Relaxed structures: TiIrP

One point defect at a time was put into TiIrP: P-on-Ti antisite; Ti-on-Ir antisite; O interstitial. The perfect cell has 24 atoms. Its lattice was held, and the atoms relaxed.

TiIrP (Pnma), relaxed in r2SCAN:
{"group": "Pnma", "cell": {"a": 6.269, "b": 3.716, "c": 7.131}, "sites": [["Ir", "4c", 0.1458, 0.25, 0.5659], ["P", "4c", 0.2435, 0.75, 0.3769], ["Ti", "4c", 0.0265, 0.25, 0.1728]]}

TiIrP (Pnma), relaxed in PBEsol:
{"group": "Pnma", "cell": {"a": 6.217, "b": 3.704, "c": 7.108}, "sites": [["Ir", "4c", 0.1458, 0.25, 0.5648], ["P", "4c", 0.244, 0.75, 0.3767], ["Ti", "4c", 0.0268, 0.25, 0.1734]]}

A neutral P-on-Ti antisite in TiIrP (Pnma), 24-atom cell, relaxed in r2SCAN:
24
Lattice="-6.2694 3.7155 0 6.2694 3.7155 0 0 -3.7155 -7.131" pbc="T T T"
Ir -2.237 0.929 -6.683
Ir 4.052 0.929 -6.587
P 1.649 0.929 -6.265
P -4.678 0.929 -6.197
Ti -0.162 -0.963 -5.893
Ti -0.162 2.821 -5.893
P -1.314 0.929 -4.661
Ti -3.331 2.751 -4.733
Ti 2.938 2.823 -4.733
P 4.699 0.929 -4.407
Ir 0.915 0.929 -4.049
Ir 0.775 4.644 -3.997
Ir -0.979 -0.894 -3.049
Ir -0.979 2.751 -3.049
P -2.564 0.929 -2.855
P -4.754 2.771 -2.647
P 1.515 2.802 -2.647
Ti 3.24 0.929 -2.297
Ti 0.155 0.929 -1.209
Ti 0.148 4.644 -1.232
P -1.641 2.783 -0.817
P 4.629 2.79 -0.817
Ir 2.177 2.729 -0.427
Ir -4.092 2.844 -0.427

A neutral P-on-Ti antisite in TiIrP (Pnma), 24-atom cell, relaxed in PBEsol:
24
Lattice="-6.2167 3.7038 0 6.2167 3.7038 0 0 -3.7038 -7.1082" pbc="T T T"
Ir -2.215 0.926 -6.674
Ir 4.018 0.926 -6.576
P -4.644 0.926 -6.183
P 1.63 0.926 -6.237
Ti -0.16 -0.951 -5.871
Ti -0.16 2.803 -5.871
Ti -3.299 2.728 -4.728
Ti 2.918 2.828 -4.728
P -1.318 0.926 -4.634
P 4.656 0.926 -4.397
Ir 0.915 0.926 -4.018
Ir 0.778 4.63 -3.979
Ir -0.971 -0.887 -3.054
Ir -0.971 2.739 -3.054
P -2.594 0.926 -2.798
P -4.706 2.76 -2.638
P 1.511 2.796 -2.638
Ti 3.225 0.926 -2.288
Ti 0.155 0.926 -1.209
Ti 0.143 4.63 -1.228
P -1.621 2.769 -0.823
P 4.595 2.787 -0.823
Ir 2.165 2.728 -0.425
Ir -4.051 2.828 -0.425

A neutral Ti-on-Ir antisite in TiIrP (Pnma), 24-atom cell, relaxed in r2SCAN:
24
Lattice="-6.2694 3.7155 0 6.2694 3.7155 0 0 -3.7155 -7.131" pbc="T T T"
Ti -2.247 0.929 -6.748
Ir 4.062 0.929 -6.641
P -4.684 0.929 -6.222
P 1.651 0.929 -6.222
Ti -0.208 -0.859 -5.88
Ti -0.208 2.717 -5.88
Ti -3.286 2.694 -4.775
Ti 2.984 2.88 -4.775
P -1.489 0.929 -4.483
P 4.767 0.929 -4.451
Ir 1.001 0.929 -3.974
Ir 0.897 4.644 -4.005
Ir -0.924 -0.913 -3.123
Ir -0.924 2.771 -3.123
P -4.738 2.781 -2.674
P 1.531 2.792 -2.674
Ti 3.369 0.929 -2.375
Ti -2.993 0.929 -2.334
Ti 0.088 4.644 -1.254
Ti 0.208 0.929 -1.226
P -1.621 2.74 -0.918
P 4.648 2.833 -0.918
Ir -4.076 2.788 -0.449
Ir 2.193 2.786 -0.449

A neutral Ti-on-Ir antisite in TiIrP (Pnma), 24-atom cell, relaxed in PBEsol:
24
Lattice="-6.2167 3.7038 0 6.2167 3.7038 0 0 -3.7038 -7.1082" pbc="T T T"
Ti -2.225 0.926 -6.723
Ir 4.031 0.926 -6.631
P -4.649 0.926 -6.203
P 1.63 0.926 -6.204
Ti -0.204 -0.864 -5.86
Ti -0.204 2.716 -5.86
Ti -3.263 2.692 -4.768
Ti 2.954 2.864 -4.768
P -1.48 0.926 -4.469
P 4.718 0.926 -4.437
Ir 0.99 0.926 -3.964
Ir 0.893 4.63 -3.984
Ir -0.914 -0.911 -3.12
Ir -0.914 2.762 -3.12
P -4.696 2.773 -2.663
P 1.521 2.783 -2.663
Ti 3.333 0.926 -2.36
Ti -2.96 0.926 -2.316
Ti 0.204 0.926 -1.23
Ti 0.094 4.63 -1.248
P -1.606 2.74 -0.915
P 4.61 2.815 -0.915
Ir -4.04 2.78 -0.439
Ir 2.177 2.776 -0.439

A neutral O interstitial in TiIrP (Pnma), 24-atom cell, relaxed in r2SCAN:
25
Lattice="-6.2694 3.7155 0 6.2694 3.7155 0 0 -3.7155 -7.131" pbc="T T T"
Ir 4.103 0.929 -6.784
Ir -2.254 0.929 -6.609
P -4.69 0.929 -6.276
P 1.553 0.929 -6.285
Ti -0.197 -0.908 -5.925
Ti -0.197 2.766 -5.925
Ti -3.359 2.761 -4.769
Ti 2.911 2.812 -4.769
P 4.965 0.929 -4.576
P -1.566 0.929 -4.416
Ir 0.754 0.929 -4.092
O 3.361 0.929 -4.129
Ir 0.952 4.644 -4.052
Ir -0.946 -0.944 -3.092
Ir -0.946 2.802 -3.092
P -4.796 2.787 -2.665
P 1.473 2.786 -2.665
Ti -3 0.929 -2.329
Ti 3.244 0.929 -2.206
Ti 0.17 0.929 -1.257
Ti 0.14 4.644 -1.233
P -1.623 2.814 -0.889
P 4.646 2.759 -0.889
Ir -4.071 2.782 -0.445
Ir 2.198 2.791 -0.445

A neutral O interstitial in TiIrP (Pnma), 24-atom cell, relaxed in PBEsol:
25
Lattice="-6.2167 3.7038 0 6.2167 3.7038 0 0 -3.7038 -7.1082" pbc="T T T"
Ir 4.055 0.926 -6.758
Ir -2.233 0.926 -6.598
P -4.652 0.926 -6.252
P 1.54 0.926 -6.26
Ti -0.193 -0.907 -5.902
Ti -0.193 2.758 -5.902
Ti -3.33 2.76 -4.761
Ti 2.887 2.795 -4.761
P 4.931 0.926 -4.569
P -1.56 0.926 -4.405
Ir 0.752 0.926 -4.066
O 3.322 0.926 -4.12
Ir 0.954 4.63 -4.024
Ir -0.938 -0.944 -3.089
Ir -0.938 2.796 -3.089
P -4.753 2.781 -2.654
P 1.463 2.774 -2.654
Ti -2.97 0.926 -2.319
Ti 3.211 0.926 -2.204
Ti 0.163 0.926 -1.255
Ti 0.143 4.63 -1.234
P -1.608 2.805 -0.885
P 4.608 2.75 -0.885
Ir -4.039 2.773 -0.44
Ir 2.178 2.783 -0.44
